Relaxed structures: amorphous SiO2/HfO2 with an oxide layer of 75% In and 25% Sc

Each slab has the added oxide between SiO2 below and HfO2 above. Learned potentials melted, quenched and relaxed it. DFT then relaxed only its middle, for up to 12 steps.

A slab (Hf24In6O108Sc2Si24), relaxed in r2SCAN:
164
Lattice="10.5 0 0 0 10.5 0 0 0 29" pbc="T T F"
O 8.519 3.264 5.337
O 7.074 5.351 5.266
O 4.987 6.878 5.426
O 9.658 9.838 5.457
O 0.181 1.954 5.605
O 0.359 4.674 5.617
O 10.15 7.222 5.628
O 5.812 2.971 5.704
O 3.707 4.437 5.74
O 2.232 6.563 5.696
O 7.643 7.976 5.706
Si 7.146 3.866 5.934
Si 6.57 6.749 5.916
Si 9.993 3.36 6.028
Si 3.713 6.039 6.088
Si 9.18 8.419 6.133
Si 0.732 6.16 6.197
Si 0.029 0.477 6.257
O 3.584 1.677 6.349
Si 4.358 3.107 6.438
O 1.559 10.446 6.465
Si 2.772 0.63 7.307
O 6.54 6.491 7.505
O 9.819 3.483 7.64
O 7.267 3.893 7.559
O 9.779 0.637 7.701
O 3.912 6.239 7.692
O 0.684 6.24 7.827
O 9.44 8.628 7.752
O 3.672 9.899 7.909
O 4.418 3.445 8.008
O 2.139 1.494 8.536
Si 8.556 4.02 8.514
Si 5.299 6.483 8.516
O 8.817 5.601 8.837
Si 9.726 9.904 8.778
O 5.195 8.001 9.122
Si 0.039 5.65 9.168
Si 3.89 8.948 9.177
O 2.615 7.949 9.305
O 0.765 4.192 9.522
Si 4.592 3.838 9.56
O 0.53 9.494 9.642
Si 1.709 2.764 9.731
O 5.206 5.354 9.664
O 8.269 3.033 9.757
O 8.495 9.958 9.768
O 3.13 3.475 10.181
Si 1.297 8.167 10.193
O 0.388 6.821 10.273
O 5.648 3.014 10.423
O 3.936 9.936 10.475
Si 7.127 2.607 10.879
O 6.975 1.006 11.011
O 1.073 2.076 11.052
Si 7.968 10.276 11.255
O 1.914 8.673 11.642
O 7.118 8.972 11.763
Si 3.256 9.636 11.905
O 9.255 0.279 12.163
O 7.752 3.169 12.236
In 9.67 2.447 12.466
O 2.626 0.345 12.748
O 4.396 8.754 12.723
O 0.552 3.917 12.991
Si 6.099 8.99 13.036
Sc 2.082 2.559 13.092
In 0.568 10.102 13.126
O 0.304 8.269 13.744
O 6.248 10.409 13.721
O 3.216 3.706 14.038
O 7.333 5.28 14.031
O 6.219 7.788 14.113
O 0.496 1.382 14.164
O 8.969 2.989 14.517
Si 7.561 3.85 14.72
In 4.096 7.659 14.735
In 10.4 4.722 14.776
O 2.265 6.726 14.859
O 6.322 2.879 15.05
Si 0.86 7.626 15.114
O 10.225 6.56 15.549
O 4.915 5.943 15.601
In 6.453 9.975 15.715
Hf 3.255 4.675 15.78
Hf 6.902 6.364 15.808
In 9.762 1.55 15.979
O 1.304 3.96 16.091
O 8.094 4.563 16.142
O 1.224 8.836 16.137
O 8.355 0.087 16.202
O 4.614 8.88 16.247
O 5.124 0.911 16.426
Si 5.571 2.433 16.45
O 7.488 8.13 16.605
O 4.302 3.365 16.736
O 6.714 2.596 17.641
O 9.768 2.848 17.676
O 2.711 5.457 17.735
O 10.174 0.353 17.806
O 6.701 5.619 17.779
O 2.879 0.386 17.928
Hf 1.279 9.574 18.027
Sc 0.989 4.326 18.085
O 9.782 5.392 18.073
Hf 8.425 9.405 18.053
Hf 4.476 9.531 18.137
Hf 8.138 4.093 18.204
O 6.47 10.178 18.262
O 10.237 8.338 18.516
O 2.639 8.354 18.767
O 4.939 7.74 18.942
O 1.331 2.743 19.348
Hf 3.114 6.489 19.381
O 7.969 7.839 19.38
Hf 6.436 1.435 19.45
Hf 9.996 1.572 19.476
O 4.744 2.504 19.486
Hf 6.39 6.561 19.5
Hf 9.743 6.7 19.532
Hf 3.022 1.589 19.566
O 8.168 2.637 19.698
O 8.427 0.111 19.832
O 1.183 5.715 19.889
O 4.603 0.051 19.98
O 1.144 0.164 19.96
O 8.142 5.317 19.983
O 4.708 5.416 20.018
O 2.945 1.31 21.609
O 6.45 1.306 21.609
O 9.948 1.309 21.612
O 2.945 6.56 21.611
O 6.45 6.557 21.606
O 9.951 6.558 21.606
O 2.948 4.031 21.806
O 6.448 4.029 21.799
O 9.949 4.029 21.808
O 2.947 9.282 21.808
O 6.449 9.278 21.802
O 9.947 9.281 21.803
Hf 1.199 5.146 22.094
Hf 4.698 5.145 22.09
Hf 8.199 5.144 22.089
Hf 1.196 10.396 22.095
Hf 4.699 10.394 22.091
Hf 8.198 10.396 22.093
Hf 2.948 2.558 23.195
Hf 6.448 2.559 23.192
Hf 9.947 2.558 23.198
Hf 2.947 7.809 23.196
Hf 6.449 7.807 23.192
Hf 9.947 7.807 23.192
O 1.198 1.264 23.57
O 4.697 1.262 23.564
O 8.198 1.263 23.568
O 1.198 3.706 23.622
O 4.699 3.704 23.617
O 8.194 3.706 23.619
O 1.196 6.513 23.569
O 4.7 6.511 23.564
O 8.199 6.513 23.562
O 1.195 8.956 23.62
O 4.699 8.953 23.619
O 8.197 8.955 23.619

A slab (Hf24In6O108Sc2Si24), relaxed in r2SCAN:
164
Lattice="10.5 0 0 0 10.5 0 0 0 29" pbc="T T F"
O 1.726 0.815 5.422
O 8.563 4.352 5.475
O 9.904 9.843 5.543
O 4.494 1.259 5.62
O 8.873 7.211 5.555
O 7.326 1.817 5.746
O 9.898 2.016 5.78
O 2.766 3.223 5.803
O 5.592 3.574 6.027
Si 0.227 0.651 6.084
Si 2.967 1.622 6.114
Si 8.208 5.837 6.131
O 6.58 5.995 6.084
Si 8.563 2.838 6.161
Si 5.797 2.002 6.288
O 1.761 5.754 6.308
Si 9.53 8.482 6.37
Si 2.728 4.519 6.756
Si 5.654 4.928 6.892
O 0.451 7.987 6.924
O 4.114 5.325 7.018
Si 1.43 6.865 7.459
O 8.553 8.902 7.584
O 0.432 0.506 7.699
O 2.876 1.287 7.708
O 8.64 5.703 7.702
O 8.455 3.114 7.775
O 5.712 1.647 7.859
O 2.737 7.598 8.089
O 2.188 3.916 8.172
O 6.353 4.644 8.339
Si 7.969 4.474 8.549
Si 1.719 0.686 8.683
O 0.811 6.047 8.711
O 6.681 10.021 9.002
Si 8.082 9.222 9.081
O 2.255 9.771 9.201
Si 5.885 0.901 9.267
Si 1.666 4.861 9.433
Si 3.02 8.366 9.516
O 7.402 7.814 9.662
O 4.644 8.244 9.78
O 1.917 1.706 9.932
O 4.464 0.661 10.011
O 9.292 9.721 10.033
O 8.442 4.616 10.064
O 6.838 1.753 10.236
O 2.783 5.488 10.345
O 0.61 4.14 10.539
Si 6.003 7.68 10.505
Si 3.404 1.713 10.683
O 4.165 3.084 10.768
O 9.216 2.295 10.919
Si 9.556 3.849 10.92
O 2.303 8.027 10.938
O 5.809 6.174 11.056
Si 7.783 1.746 11.53
In 4.317 4.916 11.529
Si 9.547 10.03 11.612
O 0.407 0.404 11.775
O 6.397 8.571 11.874
O 8.23 0.297 12.141
O 2.946 1.224 12.176
O 9.459 4.361 12.467
O 9.856 8.691 12.5
Sc 1.571 8.27 12.645
O 7.139 2.627 12.661
Si 1.52 0.927 12.844
O 7.7 6.501 13.146
Hf 0.837 4.417 13.236
Si 6.63 7.775 13.246
O 2.834 4.711 13.251
In 7.318 4.438 13.446
O 0.503 6.433 13.433
O 1.037 2.292 13.68
O 5.224 4.444 13.724
O 5.207 7.334 13.788
O 1.731 10.109 13.756
O 2.821 7.546 13.968
Hf 9.353 7.457 14.1
O 7.527 8.566 14.445
Si 3.858 4.557 14.558
Si 4.159 7.526 15.054
O 0.76 4.534 15.174
O 8.042 4.112 15.291
O 0.289 8.237 15.313
Sc 1.551 6.666 15.436
O 3.806 5.927 15.521
O 3.221 3.592 15.69
In 1.476 9.879 15.824
Hf 1.051 2.554 15.895
O 8.799 6.661 15.908
O 10.353 0.861 16.026
O 5.407 7.994 16.106
O 2.987 8.238 16.137
O 2.557 1.152 16.188
Hf 7.295 8.004 16.499
Hf 8.407 4.678 17.032
O 9.918 3.174 17.183
In 8.724 1.239 17.326
O 1.59 6.291 17.53
O 7.556 9.818 17.483
O 7.074 6.268 17.626
O 7.362 2.896 17.691
In 3.091 4.637 17.71
O 1.762 2.928 17.825
O 2.011 9.875 17.947
Hf 3.148 1.302 18.142
In 3.225 7.961 18.174
O 4.272 3.087 18.483
O 4.982 0.692 18.614
O 4.226 6.075 18.568
O 10.069 8.241 18.87
O 10.023 1.118 19.007
O 9.712 4.939 18.951
O 5.025 8.422 18.981
Hf 6.083 2.752 19.232
Hf 0.317 3.179 19.214
Hf 0.49 6.5 19.278
Hf 6.009 6.508 19.325
Hf 6.379 9.857 19.254
Hf 0.577 9.884 19.354
O 2.021 1.128 19.809
O 7.237 1.15 19.828
O 6.773 4.604 19.765
O 1.709 4.653 19.757
O 1.928 8.053 19.837
O 7.288 8.082 19.837
O 0.691 2.879 21.42
O 5.941 2.88 21.426
O 0.689 6.381 21.421
O 5.939 6.382 21.426
O 0.689 9.879 21.421
O 5.938 9.88 21.427
O 3.22 2.88 21.62
O 8.468 2.881 21.623
O 3.218 6.38 21.62
O 8.466 6.383 21.624
O 3.217 9.881 21.621
O 8.466 9.881 21.624
Hf 2.106 1.131 21.904
Hf 7.355 1.132 21.912
Hf 2.107 4.629 21.905
Hf 7.356 4.631 21.91
Hf 2.105 8.13 21.905
Hf 7.353 8.132 21.913
Hf 4.692 2.879 23.01
Hf 9.944 2.88 23.008
Hf 4.689 6.379 23.01
Hf 9.942 6.381 23.008
Hf 4.689 9.88 23.011
Hf 9.942 9.88 23.008
O 0.737 1.131 23.376
O 3.544 1.131 23.433
O 5.986 1.13 23.383
O 8.797 1.131 23.436
O 0.738 4.628 23.376
O 3.546 4.63 23.434
O 5.986 4.63 23.381
O 8.798 4.633 23.436
O 0.737 8.131 23.379
O 3.544 8.13 23.432
O 5.985 8.13 23.386
O 8.797 8.133 23.437

A slab (Hf24In6O108Sc2Si24), relaxed in r2SCAN:
164
Lattice="10.5 0 0 0 10.5 0 0 0 29" pbc="T T F"
O 9.453 1.031 5.323
O 2.692 1.472 5.335
O 0.976 9.902 5.315
O 9.105 8.671 5.522
O 3.424 9.337 5.508
O 3.265 4.152 5.558
O 4.354 6.725 5.581
O 8.498 3.562 5.705
Si 9.963 10.041 5.835
Si 2.359 10.477 5.93
O 0.69 3.065 5.953
O 5.934 4.643 5.993
O 8.193 6.123 6.048
Si 9.647 2.476 6.118
Si 2.338 2.895 6.086
Si 4.397 5.188 6.196
Si 4.208 8.184 6.328
Si 7.524 4.675 6.433
O 5.645 8.907 6.607
Si 8.807 7.499 6.655
O 10.143 7.243 7.518
O 9.979 10.101 7.457
O 2.252 0.192 7.562
O 2.799 2.696 7.642
O 9.347 2.107 7.681
O 3.351 7.867 7.681
O 7.481 0.161 7.808
O 3.961 5.355 7.764
O 7.769 8.031 7.762
Si 6.704 9.219 7.792
O 7.533 4.379 8.019
Si 9.003 0.622 8.238
Si 2.952 1.328 8.507
Si 3.072 6.487 8.517
O 1.5 6.109 8.65
O 4.458 0.77 8.771
O 9.847 4.796 8.808
Si 10.444 6.315 8.811
O 5.924 9.107 9.197
Si 8.392 4.301 9.38
O 9.288 0.568 9.816
O 2.242 1.558 9.918
O 7.997 2.815 9.904
Si 4.978 10.194 9.886
O 3.42 6.825 10.087
O 9.973 7.011 10.196
O 3.731 9.404 10.556
O 8.194 5.226 10.721
Si 8.917 1.806 10.789
O 5.775 0.389 11.117
Si 3.111 8.017 11.121
O 10.165 2.771 11.154
Si 2.248 1.669 11.522
Si 9.351 6.158 11.459
O 1.592 8.458 11.542
O 1.979 3.205 11.988
O 0.132 5.214 11.97
O 1.148 0.602 12.056
O 8.252 1.302 12.127
O 3.665 1.327 12.174
Si 0.444 3.658 12.24
Si 5.077 0.701 12.542
O 3.799 7.627 12.571
Si 1.115 9.589 12.639
O 8.822 6.958 12.709
In 7.735 2.695 13.443
O 10.294 9.315 13.436
O 4.963 9.814 13.46
O 5.903 1.613 13.575
O 2.398 9.611 13.73
O 0.083 3.343 13.803
Si 3.787 8.71 13.756
O 7.516 4.582 13.919
In 9.395 7.825 14.462
O 8.312 1.397 15.032
O 3.252 1.562 15.009
In 6.571 0.319 15.143
O 7.364 8.893 15.105
In 0.809 4.87 15.212
O 2.98 5.174 15.175
O 3.699 8.361 15.328
Sc 10.149 1.901 15.561
O 0.379 6.815 15.712
Hf 7.567 4.833 15.838
O 0.682 0.114 15.931
In 3.597 3.339 15.901
Hf 2.743 10.461 15.858
O 5.913 3.449 16.047
O 5.867 6.67 16.028
O 9.301 3.814 16.097
O 8.286 6.797 16.062
O 1.327 3.123 16.319
Si 6.997 7.81 16.274
O 4.971 10.496 16.447
In 3.856 6.537 16.462
O 2.341 0.817 17.659
O 1.756 8.62 17.744
O 6.856 8.667 17.698
O 9.633 8.678 17.688
O 10.001 1.669 17.783
O 1.637 5.334 17.763
O 7.114 1.521 17.884
O 4.098 4.236 17.884
O 7.111 4.909 17.9
Hf 0.294 6.969 17.949
O 9.706 5.273 18.022
Hf 0.37 10.274 18.012
Hf 5.907 3.311 18.08
Hf 0.326 3.624 18.079
Hf 5.721 0.01 18.315
O 3.892 6.962 18.515
O 4.735 1.8 18.83
Sc 2.91 5.205 19.269
Hf 2.931 1.364 19.447
Hf 8.458 1.635 19.432
Hf 2.874 8.437 19.411
Hf 8.24 8.557 19.385
O 4.156 9.965 19.403
Hf 8.283 5.25 19.491
O 9.43 10.356 19.536
O 1.854 3.192 19.579
O 9.474 3.371 19.643
O 9.509 7.021 19.616
O 6.913 3.309 19.912
O 1.631 6.842 19.876
O 7.016 6.853 19.93
O 1.591 10.274 19.864
O 6.948 10.262 19.911
O 2.848 1.549 21.541
O 8.098 1.548 21.542
O 2.847 5.042 21.538
O 8.097 5.045 21.543
O 2.846 8.547 21.536
O 8.095 8.546 21.541
O 5.569 1.543 21.73
O 0.319 1.551 21.737
O 0.318 5.046 21.734
O 5.569 5.04 21.735
O 0.318 8.547 21.736
O 5.568 8.542 21.733
Hf 1.437 3.299 22.025
Hf 6.687 3.293 22.023
Hf 1.432 6.796 22.02
Hf 6.683 6.792 22.024
Hf 1.434 10.299 22.023
Hf 6.685 10.294 22.023
Hf 4.101 1.542 23.124
Hf 9.35 1.548 23.128
Hf 4.098 5.04 23.124
Hf 9.35 5.045 23.127
Hf 4.096 8.541 23.121
Hf 9.346 8.545 23.126
O 2.806 3.297 23.5
O 5.248 3.289 23.549
O 8.055 3.296 23.5
O 2.802 6.797 23.491
O 5.243 6.79 23.548
O 8.052 6.799 23.499
O 10.494 6.795 23.549
O 2.804 10.293 23.495
O 5.245 10.292 23.545
O 8.053 10.296 23.498
O 10.495 10.298 23.548
O 10.498 3.299 23.553

A slab (Hf24In6O108Sc2Si24), relaxed in r2SCAN:
164
Lattice="10.5 0 0 0 10.5 0 0 0 29" pbc="T T F"
O 9.097 1.572 5.237
O 8.231 4.339 5.325
O 7.171 6.848 5.327
O 8.261 9.441 5.382
O 0.413 10.182 5.626
Si 9.341 0.075 5.888
Si 8.939 3.014 6.028
O 5.529 4.785 5.997
Si 7.1 5.345 6.007
Si 7.196 8.347 6.014
O 5.653 8.899 6.032
O 3.192 10.084 5.978
O 5.599 0.946 6.211
O 2.897 3.779 6.45
O 10.487 3.394 6.539
Si 4.717 10.113 6.597
Si 1.708 10.411 6.609
O 1.726 1.472 7.048
O 7.702 2.66 7.052
Si 1.526 3.075 7.113
Si 4.393 4.19 7.055
Si 6.295 1.896 7.349
O 9.164 0.213 7.505
O 7.702 8.119 7.544
O 7.541 5.536 7.566
O 5.116 2.912 7.751
O 1.435 9.415 7.866
O 4.487 10.1 8.207
O 4.138 5.215 8.288
O 6.744 0.899 8.54
Si 7.386 6.855 8.51
O 1.603 3.578 8.646
Si 8.28 0.438 8.826
O 5.848 6.997 9.009
Si 1.544 9.011 9.412
O 9.074 1.677 9.469
Si 4.925 5.806 9.56
O 1.459 7.42 9.605
O 8.36 6.725 9.801
Si 4.353 10.112 9.783
O 8.107 9.762 9.923
O 5.964 4.69 10.1
O 2.981 9.316 10.103
Si 1.381 3.769 10.247
O 0.426 9.845 10.267
O 4.117 1.097 10.373
O 5.535 9.378 10.537
O 10.338 3.556 10.638
O 3.871 6.467 10.595
O 1.655 5.214 10.827
Si 2.261 6.677 10.828
Si 9.225 2.433 10.863
O 2.375 2.83 11.126
Si 7.032 9.542 11.144
O 7.836 3.076 11.316
Si 8.288 6.832 11.445
Si 6.689 4.231 11.489
Si 3.227 1.573 11.636
Si 0.42 0.072 11.708
O 7.345 8.105 11.81
O 9.925 1.331 11.878
O 2.026 0.451 11.981
O 7.511 5.529 12.064
O 7.053 0.232 12.2
O 9.694 7.008 12.171
O 1.984 7.414 12.245
O 5.518 3.751 12.413
O 4.076 1.537 12.996
O 0.194 9.62 12.995
In 2.62 9.158 13.219
In 5.684 0.32 13.708
O 4.626 8.931 13.701
Hf 0.128 7.284 13.927
Sc 4.764 3.478 14.205
In 5.327 7.145 14.552
O 9.848 5.794 14.838
O 1.939 7.861 14.822
In 10.468 0.15 14.902
O 5.773 5.13 14.851
O 2.115 10.454 14.911
O 7.326 7.221 14.95
O 5.873 2.072 15.072
O 3.083 3.274 15.11
In 7.899 5.171 15.232
O 9.88 8.667 15.241
O 7.072 10.339 15.192
O 0.422 2.019 15.741
O 8.496 3.077 15.776
Sc 2.479 1.826 16.096
In 7.976 8.718 16.123
Hf 7.275 1.532 16.301
O 4.222 7.513 16.34
Hf 2.685 8.993 16.352
O 4.114 0.022 16.589
O 9.033 0.169 16.731
Hf 10.031 2.944 17.264
O 1.64 0.174 17.45
O 8.219 5.345 17.412
O 6.663 8.13 17.807
O 1.387 8.247 17.77
O 6.144 0.718 17.927
O 1.914 3.068 17.866
O 5.637 4.981 17.949
O 9.336 7.813 17.996
Si 4.612 0.014 18.146
O 0.095 5.036 18.066
Hf 5.025 6.836 18.075
Hf 10.349 9.845 18.13
O 8.098 2.616 18.243
Si 9.369 6.167 18.235
O 10.352 1.431 18.578
O 4.019 8.959 18.63
O 3.763 1.05 19.044
O 3.26 6.277 18.995
Hf 7.056 4.653 19.229
Hf 1.809 1.399 19.301
Hf 1.774 4.787 19.277
O 8.725 9.982 19.439
Hf 2.271 8.061 19.535
Hf 7.365 1.133 19.568
Hf 7.631 8.228 19.562
O 8.615 6.176 19.686
O 6.114 6.602 19.925
O 1.091 9.882 19.91
O 6.328 2.924 20.026
O 0.948 6.543 19.991
O 6.258 9.908 20.034
O 1.038 3.125 20.113
O 2.128 1.23 21.627
O 7.38 1.238 21.634
O 2.13 4.734 21.628
O 7.38 4.728 21.634
O 2.13 8.232 21.632
O 7.379 8.232 21.633
O 4.852 1.234 21.823
O 10.101 1.232 21.822
O 4.852 4.731 21.826
O 10.102 4.734 21.825
O 4.853 8.232 21.827
O 10.101 8.233 21.826
Hf 0.717 2.983 22.109
Hf 5.97 2.982 22.119
Hf 0.718 6.483 22.114
Hf 5.967 6.481 22.116
Hf 0.717 9.983 22.113
Hf 5.967 9.984 22.114
Hf 3.38 1.231 23.212
Hf 8.633 1.232 23.217
Hf 3.38 4.73 23.215
Hf 8.633 4.731 23.218
Hf 3.381 8.231 23.216
Hf 8.632 8.232 23.216
O 2.086 2.983 23.582
O 4.528 2.98 23.641
O 7.337 2.985 23.596
O 9.781 2.981 23.638
O 2.086 6.483 23.589
O 4.528 6.481 23.641
O 7.337 6.484 23.589
O 9.779 6.482 23.64
O 2.087 9.986 23.587
O 4.527 9.982 23.638
O 7.337 9.986 23.587
O 9.779 9.982 23.64

A slab (Hf24In6O108Sc2Si24), relaxed in r2SCAN:
164
Lattice="10.5 0 0 0 10.5 0 0 0 29" pbc="T T F"
O 8.393 4.509 5.127
O 8.244 7.063 5.117
O 7.973 9.884 5.202
O 0.347 5.81 5.338
O 7.394 2.097 5.469
O 5.726 4.216 5.602
O 3.001 4.612 5.631
Si 9.213 5.822 5.654
O 9.852 1.128 5.806
Si 7.237 3.66 5.906
Si 8.248 0.815 5.978
O 0.649 3.451 6.049
Si 8.273 8.459 5.959
Si 1.443 4.853 6.142
O 4.195 2.248 6.238
Si 4.308 3.884 6.326
O 9.821 8.393 6.395
Si 0.405 1.994 6.686
O 1.873 1.411 6.936
O 1.326 9.439 7.205
Si 3.43 1.327 7.326
O 9.158 5.789 7.28
O 7.431 8.527 7.374
O 3.8 10.243 7.431
O 7.784 0.582 7.532
O 7.485 3.846 7.519
O 1.698 5.361 7.672
Si 0.031 8.687 7.798
O 4.382 4.26 7.929
O 3.086 7.684 7.993
O 10.147 2.132 8.081
Si 2.68 9.255 8.053
Si 8.338 4.94 8.377
Si 7.905 9.722 8.413
Si 1.965 6.646 8.611
O 0.535 7.417 8.668
O 9.495 9.501 8.742
O 3.798 1.893 8.798
Si 4.565 3.254 9.243
O 7.341 5.881 9.201
O 9.294 4.246 9.434
Si 10.146 2.878 9.515
O 2.465 9.722 9.628
O 6.008 2.945 9.848
O 7.109 9.718 9.806
O 1.085 3.409 10.014
O 2.214 5.95 10.03
O 3.587 3.707 10.492
O 9.319 2.018 10.606
Si 2.132 4.446 10.627
O 5.147 5.701 10.707
Si 6.7 6.004 10.679
In 7.436 2.765 11.237
O 7.119 7.45 11.247
Si 7.49 9.016 11.249
Si 2.122 10.065 11.193
O 9.127 9.08 11.32
O 1.206 0.866 11.44
O 7.463 4.866 11.679
O 1.248 8.768 11.725
O 3.467 10.2 12.139
O 2.175 4.743 12.217
In 4.29 4.822 12.386
Si 10.279 8.68 12.368
In 10.063 1.292 12.543
O 6.796 9.759 12.456
O 8.081 1.79 12.927
O 10.058 7.257 13.115
O 10.28 4.226 13.208
O 5.424 6.36 13.346
O 5.57 3.554 13.526
O 9.996 9.752 13.62
In 7.191 5.187 13.703
O 3.398 8.142 13.665
Si 3.543 9.765 13.722
Sc 1.103 5.723 13.764
In 6.965 0.394 14.132
Si 4.223 6.913 14.288
O 3.175 5.679 14.405
O 2.266 10.405 14.486
O 4.909 10.043 14.607
O 10.463 2.05 14.671
Si 10.03 3.667 14.695
O 7.955 6.649 14.902
Hf 9.4 8.065 15.038
O 8.487 4.019 15.124
Si 5.526 3.134 15.154
O 0.812 7.207 15.257
O 6.563 1.945 15.413
O 0.523 4.613 15.6
O 4.878 7.307 15.712
O 7.616 9.509 15.715
Hf 0.898 0.547 15.757
O 4.1 2.733 15.794
O 5.987 4.602 15.876
O 10.227 9.508 16.275
Sc 5.61 9.189 16.393
Hf 8.02 5.421 16.668
Hf 0.792 6.349 17.007
O 9.319 6.987 16.951
O 2.295 0.841 17.163
Hf 4.631 5.771 17.21
O 10.267 1.166 17.49
O 5.091 0.288 17.579
O 2.611 5.572 17.621
Hf 3.966 2.041 17.697
O 6.567 6.227 17.796
Hf 8.926 10.092 17.776
O 9.107 4.462 17.974
O 1.394 7.879 18.003
O 4.441 7.908 18.035
O 4.478 3.988 18.143
O 7.154 9.086 18.344
O 7.828 1.155 18.641
Hf 1.239 0.828 18.984
O 2.42 2.617 18.976
In 8.864 2.881 19.182
Hf 6.096 0.358 19.337
Hf 6.122 7.557 19.261
Hf 2.786 7.878 19.377
O 10.012 9.85 19.424
Hf 2.935 4.542 19.495
O 5.016 1.959 19.606
O 4.456 6.07 19.654
O 2.288 9.749 19.667
O 0.087 2.11 20.001
O 1.615 6.092 20.116
O 5.349 9.16 20.24
O 6.823 6.67 20.866
O 9.208 7.619 21.106
O 8.639 3.573 21.191
O 3.51 4.042 21.401
O 6.141 0.661 21.509
O 8.848 0.765 21.538
O 6.038 4.108 21.519
O 3.577 7.512 21.525
Hf 9.935 9.572 21.475
O 3.527 0.663 21.56
O 0.756 4.135 21.743
Hf 0.086 6.131 21.726
Hf 5.017 2.389 21.896
Hf 5.123 5.922 21.926
Hf 10.185 2.333 22.003
O 0.828 0.476 22.068
Hf 4.924 9.602 22.239
O 0.849 8.08 22.273
Hf 7.699 7.344 22.598
O 5.723 7.87 22.728
Hf 7.61 4.036 22.921
O 9.002 5.768 22.934
Hf 2.304 4.138 23.046
O 8.438 9.243 23.037
Hf 7.478 0.722 23.074
Hf 2.403 0.858 23.207
Hf 2.544 7.485 23.183
O 3.651 2.459 23.436
O 6.371 2.475 23.404
O 6.572 5.71 23.424
O 3.729 5.75 23.445
O 1.274 5.893 23.487
O 8.847 2.392 23.556
O 1.173 2.468 23.608
O 3.105 9.44 23.631
O 5.861 10.279 23.814

A slab (Hf24In6O108Sc2Si24), relaxed in r2SCAN:
164
Lattice="10.5 0 0 0 10.5 0 0 0 29" pbc="T T F"
O 4.413 2.258 5.397
O 3.94 5.146 5.447
O 2.058 3.404 5.586
O 4.41 7.723 5.702
O 5.436 10.142 5.789
O 2.868 0.084 5.858
Si 3.628 3.621 5.931
O 1.858 6.798 5.857
O 9.622 7.086 5.905
Si 4.308 0.776 6.146
O 0.536 1.276 6.095
O 7.02 7.79 6.063
Si 3.434 6.524 6.183
O 0.703 9.109 6.276
O 10.113 3.799 6.427
Si 5.616 8.594 6.353
Si 0.883 2.815 6.515
O 7.891 5.193 6.536
Si 0.564 7.515 6.533
Si 1.424 10.497 6.595
Si 8.194 6.815 6.657
O 8.135 2.381 7.248
Si 8.693 3.921 7.2
O 3.928 3.719 7.52
O 4.317 1.161 7.738
O 3.536 6.479 7.793
O 1.507 2.741 8.032
O 5.439 8.671 7.969
O 0.491 7.145 8.13
O 1.609 0.13 8.216
O 8.406 7.182 8.237
O 6.822 0.281 8.266
Si 7.302 1.797 8.532
Si 4.563 2.6 8.475
O 6.127 2.892 8.572
O 8.848 4.271 8.761
Si 1.221 1.483 9.019
Si 6.03 9.64 9.12
Si 9.74 7.282 9.176
Si 3.674 6.466 9.326
O 10.261 0.993 9.563
O 5.274 6.277 9.638
O 9.851 8.834 9.675
O 2.833 5.234 9.923
O 7.874 1.768 10.006
O 4.115 2.934 10.011
O 3.163 7.822 10.046
O 7.142 9.019 10.136
O 4.776 9.893 10.145
O 1.954 1.804 10.412
O 9.592 6.399 10.535
Si 10.155 10.161 10.508
In 8.827 3.371 10.701
Si 3.582 4.181 10.877
Si 4.101 8.701 11.004
Si 5.681 6.187 11.2
O 0.981 9.944 11.404
O 7.215 5.814 11.478
Si 7.668 9.415 11.631
O 8.957 10.438 11.587
O 4.713 4.994 11.745
O 5.198 7.674 11.781
Si 1.532 2.359 11.875
Si 8.661 6.524 11.89
O 10.432 2.59 11.988
O 2.444 3.78 11.987
O 8.254 8.038 12.269
O 3.294 9.276 12.276
O 6.557 10.166 12.486
O 7.833 2.959 12.582
O 1.235 7.526 12.565
Si 1.647 9.069 12.613
O 2.224 1.642 13.114
O 9.331 5.712 13.089
O 5.128 3.005 13.48
Sc 9.082 1.386 13.618
Si 6.694 3.202 13.735
In 5.257 9.369 13.736
In 3.341 3.689 14.096
O 1.353 9.67 14.057
In 0.634 6.463 14.171
O 8.896 10.127 14.352
O 6.965 4.6 14.542
O 2.74 5.638 14.485
O 4.078 0.304 14.74
O 7.205 1.992 14.767
Hf 2.091 0.776 14.978
O 0.057 1.688 14.986
O 4.161 8.164 15.008
O 9.259 7.295 15.239
O 0.061 4.806 15.291
Hf 8.582 5.316 15.443
O 2.33 2.788 15.649
O 6.482 9.251 15.644
Hf 8.53 9.075 15.86
Hf 3.49 6.648 16.058
Hf 0.375 3.134 16.396
Hf 4.602 9.768 16.462
O 8.773 3.422 16.555
O 2.505 10.218 16.731
Hf 7.1 2.216 16.776
O 1.699 6.788 16.841
O 4.543 5.243 16.939
O 5.353 0.962 17.195
O 7.923 5.937 17.175
O 8.114 0.65 17.257
O 10.036 9.405 17.256
O 4.408 8.143 17.694
O 0.865 1.661 17.832
O 0.996 4.361 18.093
Hf 1.08 10.096 18.199
O 6.116 3.162 18.325
O 7.824 8.438 18.485
Hf 1.319 6.34 18.725
Hf 4.826 4.679 18.75
Hf 8.084 6.572 18.965
O 1.787 8.366 19.012
Hf 8.284 10.248 18.991
Sc 4.854 1.527 19.068
O 3.59 3.125 19.13
In 1.586 2.846 19.354
O 3.205 0.189 19.544
O 3.116 5.841 19.546
O 9.957 6.081 19.529
O 6.381 5.744 19.616
In 3.789 8.494 19.592
O 10.106 0.176 19.655
O 6.504 0.382 19.652
O 1.264 1.846 21.237
O 4.766 1.844 21.235
O 8.266 1.844 21.235
O 1.265 7.097 21.244
O 4.764 7.095 21.239
O 8.27 7.094 21.242
O 1.267 4.571 21.437
O 4.766 4.57 21.436
O 8.269 4.569 21.435
O 1.267 9.819 21.434
O 4.768 9.818 21.432
O 8.271 9.817 21.434
Hf 3.017 0.433 21.72
Hf 6.52 0.432 21.719
Hf 10.018 0.433 21.721
Hf 3.017 5.685 21.727
Hf 6.518 5.683 21.726
Hf 10.017 5.685 21.729
Hf 1.266 3.097 22.823
Hf 4.766 3.095 22.821
Hf 8.267 3.095 22.821
Hf 1.267 8.35 22.827
Hf 4.768 8.348 22.823
Hf 8.269 8.347 22.825
O 3.019 1.802 23.19
O 6.517 1.803 23.189
O 10.014 1.801 23.194
O 6.517 4.243 23.248
O 3.023 7.054 23.199
O 6.515 7.054 23.194
O 10.015 7.052 23.203
O 3.017 9.495 23.247
O 6.519 9.495 23.246
O 3.016 4.243 23.25
O 10.017 4.242 23.251
O 10.02 9.494 23.25
